Relaxed crystal structures

CaCdO2 (Pnma), relaxed in r2SCAN:
{"group": "Pnma", "cell": {"a": 5.832, "b": 3.281, "c": 11.409}, "sites": [["Ca", "4c", 0.0949, 0.25, 0.1431], ["Cd", "4c", 0.4002, 0.25, 0.8952], ["O", "4c", 0.1339, 0.25, 0.7554], ["O", "4c", 0.2622, 0.25, 0.5022]]}

CaCdO2 (Pnma), relaxed in r2SCAN:
{"group": "Pnma", "cell": {"a": 11.328, "b": 3.333, "c": 5.687}, "sites": [["Ca", "4c", 0.126, 0.25, 0.0881], ["Cd", "4c", 0.3812, 0.25, 0.086], ["O", "4c", 0, 0.25, 0.7533], ["O", "4c", 0.2484, 0.25, 0.4259]]}

CaCdO2 (Pnma), no spin, relaxed in r2SCAN:
{"group": "Pnma", "cell": {"a": 11.328, "b": 3.333, "c": 5.687}, "sites": [["Ca", "4c", 0.126, 0.25, 0.0881], ["Cd", "4c", 0.3812, 0.25, 0.086], ["O", "4c", 0, 0.25, 0.7533], ["O", "4c", 0.2484, 0.25, 0.4259]]}

MgZnO2 (Pnma), relaxed in r2SCAN:
{"group": "Pnma", "cell": {"a": 5.444, "b": 2.963, "c": 10.23}, "sites": [["Mg", "4c", 0.0901, 0.25, 0.1262], ["Zn", "4c", 0.3845, 0.25, 0.8857], ["O", "4c", 0.0717, 0.25, 0.7727], ["O", "4c", 0.2527, 0.25, 0.502]]}
